Relaxed crystal structures

Pt2Pb (Fd-3m), relaxed in PBE:
{"group": "Fd-3m", "origin": 2, "cell": {"a": 7.778}, "sites": [["Pb", "8a", 0.125, 0.125, 0.125], ["Pt", "16d", 0.5, 0.5, 0.5]]}
